Relaxed structures from a DFT study of the aqueous cleavage of the Si-O bond of Si(OSiH3)2(CH3)-OSiH3 (a cluster model of a low-k organosilicate) by HF2⁻; 3 further explicit waters

They can include metastable forms and fragments. Learned potentials proposed many of the starting structures.

The reactants' complex (1 C, 2 F, 19 H, 6 O and 4 Si atoms, charge -1, singlet), relaxed in B3LYP-D4 in a continuum of water:
32
pbc="F F F"
C -0.065 1.778 1.237
Si 0.878 0.382 0.521
O 0.026 -1.015 0.673
Si 0.194 -2.602 0.211
O 2.341 0.188 1.213
Si 3.371 -0.627 2.204
O 1.155 0.615 -1.087
Si 2.46 0.555 -2.111
F -3.731 1.776 0.752
F -2.904 2.572 -1.222
O -2.848 -0.707 1.218
O -1.42 0.706 -2.433
O -2.867 -1.504 -1.503
H 0.522 2.708 1.168
H -0.295 1.586 2.297
H -1.012 1.923 0.696
H 0.292 -2.691 -1.264
H 1.432 -3.149 0.818
H -0.986 -3.339 0.705
H 4.265 -1.477 1.384
H 4.173 0.362 2.959
H 2.602 -1.477 3.145
H 1.945 0.765 -3.481
H 3.118 -0.769 -2.007
H 3.426 1.621 -1.756
H -3.318 2.179 -0.233
H -3.138 0.228 1.088
H -1.875 -0.679 1.218
H -1.929 1.427 -1.991
H -0.54 0.721 -2.013
H -2.331 -0.759 -1.859
H -2.94 -1.297 -0.546

The products' complex (1 C, 2 F, 19 H, 6 O and 4 Si atoms, charge -1, singlet), relaxed in B3LYP-D4 in a continuum of water:
32
pbc="F F F"
C -0.466 -2.251 0.123
Si 1.144 -1.417 0.358
O 1.616 -0.611 -0.984
Si 2.939 0.054 -1.737
O 1.181 -0.451 1.648
Si 1.761 0.551 2.815
O -1.033 1.522 0.055
Si 0.113 2.592 -0.429
F 2.291 -2.541 0.611
F -2.616 0.444 -1.542
O -2.252 0.247 2.226
O -3.946 -0.888 0.255
O -0.67 -0.593 -2.985
H -1.252 -1.514 -0.092
H -0.412 -2.96 -0.717
H -0.744 -2.802 1.034
H 4.017 -0.959 -1.816
H 3.411 1.228 -0.968
H 2.516 0.46 -3.093
H 2.97 1.252 2.325
H 0.71 1.532 3.164
H 2.106 -0.258 4.008
H 0.629 2.263 -1.782
H -0.419 3.982 -0.467
H 1.229 2.55 0.544
H -1.709 0.754 1.585
H -2.892 -0.216 1.642
H -1.679 1.111 -0.619
H -3.743 -1.827 0.133
H -3.452 -0.421 -0.476
H -1.422 -0.221 -2.456
H 0.074 -0.609 -2.361

An intermediate (1 C, 2 F, 19 H, 6 O and 4 Si atoms, charge -1, singlet), relaxed in B3LYP-D4 in a continuum of water:
32
pbc="F F F"
C 1.356 0.307 1.324
Si -0.108 0.552 0.193
O -0.885 -0.774 -0.496
Si -1.245 -1.168 -2.058
O -0.725 2.065 -0.144
Si -1.902 3.036 0.464
O 0.926 0.72 -1.328
Si 1.067 2.075 -2.266
F -1.214 0.422 1.58
F 2.519 -1.062 -1.569
O -0.964 -1.458 3.505
O -0.615 -3.006 1.181
O 1.983 -3.258 0.131
H 1.286 1.013 2.167
H 2.327 0.445 0.83
H 1.325 -0.706 1.755
H -0.091 -1.776 -2.759
H -1.712 0.02 -2.812
H -2.34 -2.166 -1.998
H -1.623 3.422 1.869
H -3.235 2.388 0.391
H -1.921 4.261 -0.372
H 2.082 1.746 -3.302
H -0.195 2.428 -2.957
H 1.557 3.245 -1.499
H 1.843 -0.292 -1.482
H -1.044 -0.707 2.877
H -0.149 -1.284 3.999
H -0.673 -2.615 2.08
H -0.823 -2.247 0.596
H 1.091 -3.157 0.533
H 2.101 -2.472 -0.434
